Relaxed structures: P21/m HfSe3(10-1) on I-42d CuInSe2(101)

3 cells of HfSe3(10-1) on 3 of CuInSe2(101), with [1-11] along [1-3-1]; the film is strained by +2.4% and −4.3% in the plane and +0.3% along its normal. The learned potential PET-MAD placed the film on the substrate, for up to three pairs of terminations. DFT then relaxed up to 6 Å on each side of the interface, with the rest of the substrate held and the rest of the film rigid, and the same atoms of each slab alone.

The interface (30 Cu, 30 Hf, 30 In and 150 Se atoms), relaxed in r2SCAN+rVV10:
240
Lattice="8.6791 6.4874 0 -8.6791 6.4874 0 0 0 64" pbc="T T F"
Se -4.401 5.8 7.204
Se 1.385 5.8 7.204
Se 7.171 5.8 7.204
Se -1.185 3.359 8.372
Se -4.078 9.846 8.372
Se 1.708 9.846 8.372
In -5.349 7.661 8.579
In 0.437 7.661 8.579
In 6.223 7.661 8.579
In -2.87 5.156 9.146
In 2.916 5.156 9.146
In 0.023 11.643 9.146
Se -7.359 7.267 10.107
Se -1.573 7.267 10.107
Se 4.214 7.267 10.107
Cu -0.144 2.715 10.429
Cu -3.037 9.202 10.429
Cu 2.749 9.202 10.429
Se -4.494 4.567 11.141
Se 1.292 4.567 11.141
Se -1.601 11.055 11.141
Cu -5.768 6.517 11.77
Cu 0.018 6.517 11.77
Cu 5.804 6.517 11.77
Se -1.458 1.921 12.298
Se -4.351 8.408 12.298
Se 1.434 8.408 12.298
In -2.893 3.944 13.092
In 2.893 3.944 13.092
In 0 10.431 13.092
Se -7.058 5.888 13.74
Se -1.272 5.888 13.74
Se 4.514 5.888 13.74
In 0 1.345 14.387
In -2.893 7.833 14.387
In 2.893 7.833 14.387
Se -4.34 3.368 15.191
Se 1.446 3.368 15.191
Se -1.446 9.855 15.191
Cu -5.786 5.234 15.682
Cu 0 5.234 15.682
Cu 5.786 5.234 15.682
Se -4.514 7.178 16.329
Se 1.272 7.178 16.329
Se 7.058 7.178 16.329
Cu -2.893 2.635 16.977
Cu 2.893 2.635 16.977
Cu 0 9.123 16.977
Se -1.447 4.502 17.468
Se 4.34 4.502 17.468
Se 1.446 10.989 17.468
In 0 0.037 18.271
In -2.893 6.524 18.271
In 2.893 6.524 18.271
Se 1.621 1.981 18.919
Se -1.272 8.469 18.919
Se 4.514 8.469 18.919
In 0 3.926 19.566
In -2.893 10.413 19.566
In 2.893 10.413 19.566
Se -4.34 5.948 20.37
Se 1.447 5.948 20.37
Se 7.233 5.948 20.37
Cu -5.786 7.814 20.861
Cu 0 7.814 20.861
Cu 5.786 7.814 20.861
Se -1.621 3.271 21.508
Se 4.165 3.271 21.508
Se 1.272 9.759 21.508
Cu -2.893 5.216 22.155
Cu 2.893 5.216 22.155
Cu 0 11.703 22.155
Se -7.233 7.082 22.646
Se -1.446 7.082 22.646
Se 4.339 7.082 22.646
In 0 2.617 23.45
In -2.893 9.104 23.45
In 2.893 9.104 23.45
Se -4.165 4.561 24.098
Se 1.621 4.561 24.098
Se -1.272 11.049 24.098
In -5.786 6.506 24.745
In 0 6.506 24.745
In 5.786 6.506 24.745
Se -1.446 2.041 25.549
Se -4.339 8.528 25.549
Se 1.447 8.528 25.549
Cu -2.893 3.907 26.04
Cu 2.893 3.907 26.04
Cu 0 10.395 26.04
Se -7.407 5.852 26.687
Se -1.621 5.852 26.687
Se 4.165 5.851 26.687
Cu 0.014 1.316 27.316
Cu -2.867 7.813 27.315
Cu 2.92 7.816 27.317
Se 1.466 3.163 27.824
Se -1.436 9.686 27.818
Se 4.361 9.672 27.83
In -0.03 5.133 28.626
In -5.762 5.202 28.628
In 5.728 5.137 28.654
Se 7.286 7.15 29.17
Se -4.16 7.163 29.237
Se 1.507 7.165 29.165
In 0.034 9.182 29.93
In -2.97 2.588 30.013
In 2.87 2.583 29.977
Cu -8.395 6.505 30.59
Cu 3.144 6.812 30.749
Se -1.433 4.602 30.795
Se 4.209 4.709 30.768
Cu -2.515 6.676 30.83
Se 1.579 11.073 30.814
Se 1.359 1.668 31.799
Se -1.616 8.606 31.772
Se 4.2 8.444 31.972
Cu 0.197 3.646 32.16
Cu -3.204 10.227 32.505
Cu 2.819 10.233 32.769
Se 1.658 4.264 34.02
Se -4.197 8.53 33.978
Se 0.974 9.146 33.989
Se -1.173 6.265 34.104
Se -1.92 11.53 34.072
Se -1.499 2.92 34.346
Se -4.488 5.075 34.297
Se -7.396 7.141 34.413
Se 3.896 7.157 34.483
Hf -1.632 8.793 34.712
Hf 4.092 4.496 34.994
Hf 1.27 6.647 35.083
Hf -2.344 4.779 36.115
Hf 0.51 2.595 36.153
Hf -5.308 6.937 36.152
Se 0.566 8.893 36.372
Se -2.317 10.862 36.352
Se -2.099 2.105 36.523
Se -4.967 4.279 36.495
Se 3.354 6.432 36.734
Se -7.875 6.46 36.696
Se -2.744 7.336 36.908
Se 3.042 2.97 36.99
Se 0.133 5.135 37.037
Se 0.398 2.438 39.022
Se -2.495 4.6 39.022
Se -5.388 6.763 39.022
Se 2.625 5.48 39.343
Se -0.268 7.642 39.343
Se -3.161 9.805 39.343
Se 5.915 7.464 39.361
Se 3.021 9.627 39.361
Se 0.129 11.789 39.361
Hf 2.919 2.845 39.822
Hf 0.026 5.008 39.822
Hf -2.867 7.17 39.822
Hf -0.696 0.78 41.096
Hf -3.589 2.943 41.096
Hf -6.482 5.105 41.096
Se 2.096 4.804 41.553
Se 5.38 6.8 41.579
Se -0.797 6.967 41.553
Se 2.487 8.963 41.579
Se -3.69 9.129 41.553
Se -0.406 11.125 41.579
Se -1.071 3.352 41.893
Se -3.964 5.515 41.893
Se -6.857 7.677 41.893
Se -0.82 0.616 43.959
Se -3.713 2.778 43.959
Se -6.606 4.941 43.959
Se 1.407 3.658 44.28
Se 4.696 5.642 44.298
Se -1.486 5.82 44.28
Se 1.803 7.805 44.298
Se -4.379 7.983 44.28
Se -1.09 9.967 44.298
Hf -1.193 3.186 44.758
Hf -4.086 5.349 44.758
Hf -6.979 7.511 44.758
Hf 6.764 5.446 46.033
Hf 3.871 7.608 46.033
Hf 0.978 9.771 46.033
Se 0.877 2.983 46.49
Se 4.161 4.979 46.516
Se -2.016 5.145 46.49
Se 1.268 7.141 46.516
Se -4.909 7.308 46.49
Se -1.625 9.303 46.516
Se 6.39 8.018 46.83
Se 3.497 10.181 46.83
Se 0.604 12.343 46.83
Se 6.64 5.282 48.896
Se 3.747 7.444 48.896
Se 0.854 9.607 48.896
Se 0.188 1.836 49.217
Se 3.477 3.821 49.235
Se -2.705 3.999 49.217
Se 0.584 5.983 49.235
Se -5.598 6.161 49.217
Se -2.309 8.146 49.235
Hf 6.268 7.852 49.696
Hf 3.375 10.014 49.696
Hf 0.482 12.177 49.696
Hf 2.652 5.787 50.97
Hf -0.241 7.949 50.97
Hf -3.134 10.112 50.97
Se -0.341 1.161 51.427
Se -3.234 3.323 51.427
Se -6.127 5.486 51.427
Se 2.942 3.157 51.453
Se 0.049 5.319 51.453
Se -2.843 7.482 51.453
Se 5.171 6.196 51.767
Se 2.278 8.359 51.767
Se -0.615 10.521 51.767
Se 2.535 5.643 53.783
Se -0.358 7.806 53.783
Se -3.251 9.968 53.783
Se 2.151 2.019 54.278
Se -0.742 4.182 54.278
Se -3.635 6.344 54.278
Se 7.663 6.501 54.269
Se 4.769 8.664 54.269
Se 1.877 10.826 54.269
Hf 5.047 6.002 54.683
Hf 2.154 8.165 54.683
Hf -0.739 10.327 54.683
Hf 1.493 4.183 55.809
Hf -1.4 6.346 55.809
Hf -4.293 8.508 55.809
Se 7.094 5.724 56.427
Se 4.201 7.887 56.427
Se 1.308 10.049 56.427
Se 1.808 1.569 56.581
Se -1.085 3.731 56.581
Se -3.978 5.894 56.581
Se 3.918 4.427 56.796
Se 1.025 6.59 56.796
Se -1.868 8.752 56.796

The strained slab of P21/m HfSe3(10-1) alone (30 Hf and 90 Se atoms), relaxed in r2SCAN+rVV10:
120
Lattice="8.6791 6.4874 0 -8.6791 6.4874 0 0 0 35.84" pbc="T T F"
Se 1.65 4.189 6.511
Se -1.244 6.351 6.511
Se -4.137 8.514 6.511
Se 3.762 7.047 6.705
Se 0.869 9.21 6.705
Se -2.024 11.372 6.705
Se -1.513 2.916 6.898
Se -4.406 5.079 6.898
Se -7.299 7.241 6.898
Hf 4.076 4.436 7.499
Hf 1.183 6.599 7.499
Hf -1.71 8.761 7.499
Hf 0.528 2.632 8.641
Hf -2.365 4.795 8.641
Hf -5.258 6.957 8.641
Se -2.096 2.132 9.048
Se -4.989 4.294 9.048
Se -7.882 6.457 9.048
Se 3.436 6.606 9.01
Se 0.542 8.769 9.01
Se -2.351 10.931 9.01
Se 3.039 2.988 9.534
Se 0.146 5.151 9.534
Se -2.747 7.313 9.534
Se 0.4 2.435 11.551
Se -2.493 4.597 11.551
Se -5.386 6.76 11.551
Se 2.627 5.477 11.871
Se 5.916 7.461 11.89
Se -0.266 7.639 11.871
Se 3.023 9.624 11.89
Se -3.159 9.802 11.871
Se 0.13 11.786 11.89
Hf 2.92 2.843 12.35
Hf 0.027 5.005 12.35
Hf -2.866 7.168 12.35
Hf -0.695 0.777 13.625
Hf -3.588 2.94 13.625
Hf -6.481 5.102 13.625
Se 2.097 4.801 14.081
Se 5.381 6.797 14.107
Se -0.796 6.964 14.081
Se 2.488 8.96 14.107
Se -3.689 9.126 14.081
Se -0.405 11.122 14.107
Se -1.069 3.349 14.422
Se -3.962 5.512 14.422
Se -6.855 7.675 14.422
Se -0.819 0.613 16.488
Se -3.712 2.776 16.488
Se -6.605 4.938 16.488
Se 1.408 3.655 16.808
Se 4.697 5.639 16.827
Se -1.485 5.817 16.808
Se 1.804 7.802 16.827
Se -4.378 7.98 16.808
Se -1.089 9.964 16.827
Hf -1.191 3.183 17.287
Hf -4.084 5.346 17.287
Hf -6.977 7.508 17.287
Hf 6.765 5.443 18.562
Hf 3.872 7.606 18.562
Hf 0.979 9.768 18.562
Se 0.879 2.98 19.018
Se 4.162 4.976 19.044
Se -2.014 5.142 19.018
Se 1.27 7.138 19.044
Se -4.907 7.305 19.018
Se -1.623 9.301 19.044
Se 6.391 8.015 19.359
Se 3.498 10.178 19.359
Se 0.605 12.34 19.359
Se 6.642 5.279 21.425
Se 3.749 7.441 21.425
Se 0.856 9.604 21.425
Se 0.19 1.833 21.745
Se -2.704 3.996 21.745
Se -5.597 6.158 21.745
Se 3.479 3.818 21.764
Se 0.586 5.98 21.764
Se -2.307 8.143 21.764
Hf 6.269 7.849 22.224
Hf 3.376 10.012 22.224
Hf 0.483 12.174 22.224
Hf 2.654 5.784 23.498
Hf -0.239 7.946 23.498
Hf -3.132 10.109 23.498
Se -0.34 1.158 23.955
Se 2.944 3.154 23.981
Se -3.233 3.321 23.955
Se 0.051 5.316 23.981
Se -6.126 5.483 23.955
Se -2.842 7.479 23.981
Se 5.173 6.194 24.296
Se 2.28 8.356 24.296
Se -0.613 10.518 24.296
Se 2.537 5.64 26.312
Se -0.356 7.803 26.312
Se -3.249 9.965 26.312
Se 2.152 2.016 26.807
Se -0.741 4.179 26.807
Se -3.634 6.341 26.807
Se 7.664 6.498 26.798
Se 4.771 8.661 26.798
Se 1.878 10.823 26.798
Hf 5.048 5.999 27.211
Hf 2.155 8.162 27.211
Hf -0.738 10.324 27.211
Hf 1.495 4.18 28.337
Hf -1.398 6.343 28.337
Hf -4.291 8.505 28.337
Se 7.096 5.721 28.955
Se 4.203 7.884 28.955
Se 1.31 10.046 28.955
Se 1.81 1.566 29.109
Se -1.083 3.728 29.109
Se -3.976 5.891 29.109
Se 3.919 4.424 29.325
Se 1.026 6.587 29.325
Se -1.867 8.749 29.325

The interface (30 Cu, 30 Hf, 30 In and 150 Se atoms), relaxed in r2SCAN+rVV10:
240
Lattice="8.6791 6.4874 0 -8.6791 6.4874 0 0 0 64" pbc="T T F"
Se 1.609 2.059 7.114
Se -1.284 8.546 7.114
Se 4.502 8.546 7.114
Cu 0.001 0.68 7.888
Cu -2.892 7.167 7.888
Cu 2.894 7.167 7.888
Cu 0.295 3.376 8.483
Cu -2.598 9.863 8.483
Cu 3.188 9.863 8.483
Se -4.482 5.729 8.662
Se 1.304 5.729 8.662
Se 7.09 5.729 8.662
In -5.903 7.874 9.306
In -0.117 7.874 9.306
In 5.669 7.874 9.306
Se -1.355 3.284 10.121
Se -4.248 9.772 10.121
Se 1.538 9.772 10.121
In -2.915 5.309 10.71
In 2.871 5.309 10.71
In -0.022 11.796 10.71
Se -7.224 7.289 11.512
Se -1.438 7.289 11.512
Se 4.348 7.289 11.512
Cu 0 2.654 12.004
Cu -2.893 9.141 12.004
Cu 2.893 9.141 12.004
Se -4.514 4.598 12.652
Se 1.272 4.598 12.652
Se -1.621 11.085 12.652
Cu -5.786 6.542 13.299
Cu 0 6.542 13.299
Cu 5.786 6.542 13.299
Se -1.446 1.922 13.79
Se -4.34 8.409 13.79
Se 1.446 8.409 13.79
In -2.893 3.944 14.594
In 2.893 3.944 14.594
In 0 10.431 14.594
Se -7.058 5.888 15.241
Se -1.272 5.888 15.241
Se 4.514 5.888 15.241
In 0 1.345 15.889
In -2.893 7.833 15.889
In 2.893 7.833 15.889
Se -4.34 3.368 16.692
Se 1.446 3.368 16.692
Se -1.446 9.855 16.692
Cu -5.786 5.234 17.183
Cu 0 5.234 17.183
Cu 5.786 5.234 17.183
Se -4.514 7.178 17.831
Se 1.272 7.178 17.831
Se 7.058 7.178 17.831
Cu -2.893 2.635 18.478
Cu 2.893 2.635 18.478
Cu 0 9.123 18.478
Se -1.447 4.502 18.969
Se 4.34 4.502 18.969
Se 1.446 10.989 18.969
In 0 0.037 19.773
In -2.893 6.524 19.773
In 2.893 6.524 19.773
Se 1.621 1.981 20.42
Se -1.272 8.469 20.42
Se 4.514 8.469 20.42
In 0 3.926 21.067
In -2.893 10.413 21.067
In 2.893 10.413 21.067
Se -4.34 5.948 21.871
Se 1.447 5.948 21.871
Se 7.233 5.948 21.871
Cu -5.786 7.814 22.362
Cu 0 7.814 22.362
Cu 5.786 7.814 22.362
Se -1.621 3.271 23.009
Se 4.165 3.271 23.009
Se 1.272 9.759 23.009
Cu -2.893 5.216 23.657
Cu 2.893 5.216 23.657
Cu 0 11.703 23.657
Se -7.233 7.082 24.148
Se -1.446 7.082 24.148
Se 4.339 7.082 24.148
In 0 2.617 24.951
In -2.893 9.104 24.951
In 2.893 9.104 24.951
Se -4.165 4.561 25.599
Se 1.621 4.561 25.599
Se -1.272 11.049 25.599
In -5.786 6.506 26.246
In 0 6.506 26.246
In 5.786 6.506 26.246
Se -1.487 2.047 27.027
Se -4.379 8.546 27.044
Se 1.467 8.518 27.072
Cu -2.941 3.921 27.615
Cu 2.853 3.935 27.602
Cu -0.001 10.379 27.564
Se -7.347 5.814 28.191
Se -1.616 5.876 28.183
Se 4.156 5.889 28.168
Cu -0.15 1.125 28.795
Cu -3.046 7.7 28.878
Cu 2.848 7.808 28.947
Se 1.165 3.178 29.163
Se -1.629 9.672 29.205
Se 4.417 9.584 29.469
In -5.652 5.212 30.135
In 5.816 5.335 30.137
In 0.046 5.338 30.17
In 3.201 2.751 30.607
In 0.372 9.282 30.721
Se -4.128 7.142 30.943
Se 7.559 7.071 30.89
Se 1.712 7.149 30.968
In -2.528 2.656 31.484
Se 4.008 4.763 31.857
Se -1.778 5.082 31.961
Se 1.306 11.235 31.998
Se 1.108 4.654 34.085
Se -1.963 2.448 34.171
Se 3.933 6.916 34.164
Se -1.044 7.584 34.168
Se -4.067 5.407 34.312
Se 1.285 1.208 34.432
Se 4.328 3.287 34.478
Se 7.102 5.51 34.476
Se 1.736 9.809 34.542
Hf -1.425 4.985 34.84
Hf 1.501 7.093 35.082
Hf 4.277 9.304 35.224
Hf -0.723 0.869 36.247
Hf 2.167 3.065 36.186
Hf 5.046 5.217 36.24
Se -0.803 7.08 36.477
Se -3.572 4.954 36.593
Se -6.783 6.868 36.562
Se -1.025 11.177 36.624
Se -3.946 9.061 36.729
Se 2.159 9.081 36.817
Se -0.372 3.437 36.999
Se 2.519 5.573 37.091
Se 5.449 7.742 37.129
Se -0.611 0.698 39.119
Se 2.283 2.86 39.119
Se 5.176 5.023 39.119
Se -2.837 3.74 39.44
Se 0.056 5.902 39.44
Se 2.949 8.065 39.44
Se -6.127 5.724 39.458
Se -3.234 7.887 39.458
Se -0.341 10.049 39.458
Hf -0.238 3.268 39.919
Hf 2.655 5.431 39.919
Hf 5.548 7.593 39.919
Hf -5.302 7.69 41.193
Hf -2.409 9.853 41.193
Hf 0.484 12.015 41.193
Se -2.308 3.064 41.65
Se 0.585 5.227 41.65
Se 3.478 7.389 41.65
Se -5.592 5.061 41.676
Se -2.699 7.223 41.676
Se 0.194 9.386 41.676
Se 0.859 1.613 41.99
Se 3.751 3.775 41.99
Se 6.644 5.938 41.99
Se -5.178 7.526 44.056
Se -2.285 9.688 44.056
Se 0.608 11.851 44.056
Se -1.619 1.918 44.377
Se -4.908 3.903 44.395
Se 1.274 4.08 44.377
Se -2.015 6.065 44.395
Se 4.167 6.243 44.377
Se 0.878 8.227 44.395
Hf 0.981 1.446 44.855
Hf 3.874 3.609 44.855
Hf 6.767 5.771 44.855
Hf -4.083 5.869 46.13
Hf -1.19 8.031 46.13
Hf 1.703 10.194 46.13
Se -1.089 1.243 46.587
Se 1.804 3.405 46.587
Se -1.48 5.401 46.613
Se 4.697 5.568 46.587
Se 1.413 7.564 46.613
Se 4.306 9.726 46.613
Se -6.602 6.278 46.927
Se -3.709 8.441 46.927
Se -0.816 10.603 46.927
Se -3.959 5.704 48.993
Se -1.066 7.867 48.993
Se 1.827 10.029 48.993
Se 2.493 2.259 49.313
Se -0.796 4.243 49.332
Se 5.386 4.421 49.313
Se 2.097 6.406 49.332
Se 8.279 6.584 49.313
Se 4.99 8.568 49.332
Hf -6.48 6.112 49.792
Hf -3.587 8.275 49.792
Hf -0.694 10.437 49.792
Hf -2.865 4.047 51.067
Hf 0.029 6.209 51.067
Hf 2.922 8.372 51.067
Se -0.262 3.58 51.55
Se 2.631 5.742 51.55
Se 5.524 7.905 51.55
Se -5.657 8.071 51.523
Se -2.764 10.233 51.523
Se 0.129 12.396 51.523
Se -5.383 4.457 51.864
Se -2.49 6.619 51.864
Se 0.403 8.782 51.864
Se -2.747 3.903 53.88
Se 0.146 6.066 53.88
Se 3.039 8.228 53.88
Se 0.53 2.442 54.375
Se 3.423 4.604 54.375
Se 6.316 6.767 54.375
Se -4.982 6.924 54.366
Se -2.089 9.086 54.366
Se 0.804 11.249 54.366
Hf -5.259 4.262 54.78
Hf -2.366 6.425 54.78
Hf 0.527 8.587 54.78
Hf -1.705 2.443 55.906
Hf 1.188 4.606 55.906
Hf 4.081 6.768 55.906
Se -4.413 6.147 56.524
Se -1.52 8.309 56.524
Se 1.373 10.472 56.524
Se 0.873 1.991 56.678
Se 3.766 4.154 56.678
Se 6.659 6.316 56.678
Se -1.237 4.85 56.893
Se 1.656 7.012 56.893
Se 4.549 9.175 56.893
